Relaxed structures from a DFT study of a free-standing 1.02 nm diameter [100] nanowire of NbAs (I41md); 16 atoms per repeat

They can include metastable forms, forms that only their symmetry keeps from distorting, and reference structures, such as a clean host or a free molecule. Many lattices were held, and may come from another functional.

A wire (8 As and 8 Nb atoms), relaxed in PBEsol:
16
Lattice="3.4692 0 0 0 20.8 0 0 -10.4 18.0133" pbc="T F F"
Nb 0 3.743 5.764
As 1.735 5.558 6.32
Nb 0 7.51 6.261
As 1.735 2.114 6.593
As 1.735 9.461 6.585
Nb 0 5.399 8.347
Nb 0 1.994 8.577
Nb 0 8.767 8.559
As 1.735 7.025 9.341
As 1.735 3.775 9.404
As 1.735 0.324 9.803
Nb 1.735 8.715 11.081
Nb 1.735 2.243 11.351
Nb 1.735 5.479 11.407
As 0 7.298 12.283
As 0 3.795 12.43

A wire (8 As and 8 Nb atoms), relaxed in r2SCAN:
16
Lattice="3.4692 0 0 0 20.8 0 0 -10.4 18.0133" pbc="T F F"
Nb 0 3.717 5.717
As 1.735 5.563 6.238
Nb 0 7.532 6.22
As 1.735 2.084 6.578
As 1.735 9.487 6.57
Nb 0 5.425 8.306
Nb 0 1.942 8.606
Nb 0 8.797 8.555
As 1.735 3.786 9.38
As 1.735 7.043 9.361
As 1.735 0.284 9.838
Nb 1.735 8.726 11.123
Nb 1.735 2.265 11.33
Nb 1.735 5.473 11.437
As 0 7.308 12.344
As 0 3.767 12.504

A wire (8 As and 8 Nb atoms, net moment 2.5 μB), relaxed in r2SCAN:
16
Lattice="3.4692 0 0 0 20.8 0 0 -10.4 18.0133" pbc="T F F"
Nb 0 3.674 5.77
As 1.735 5.577 6.236
Nb 0 7.585 6.211
As 1.735 1.954 6.542
As 1.735 9.534 6.556
Nb 0 5.458 8.308
Nb 0 8.812 8.508
Nb 0 1.924 8.596
As 1.735 3.782 9.352
As 1.735 7.076 9.359
As 1.735 0.29 9.848
Nb 1.735 8.722 11.173
Nb 1.735 2.284 11.322
Nb 1.735 5.476 11.43
As 0 7.28 12.388
As 0 3.775 12.508
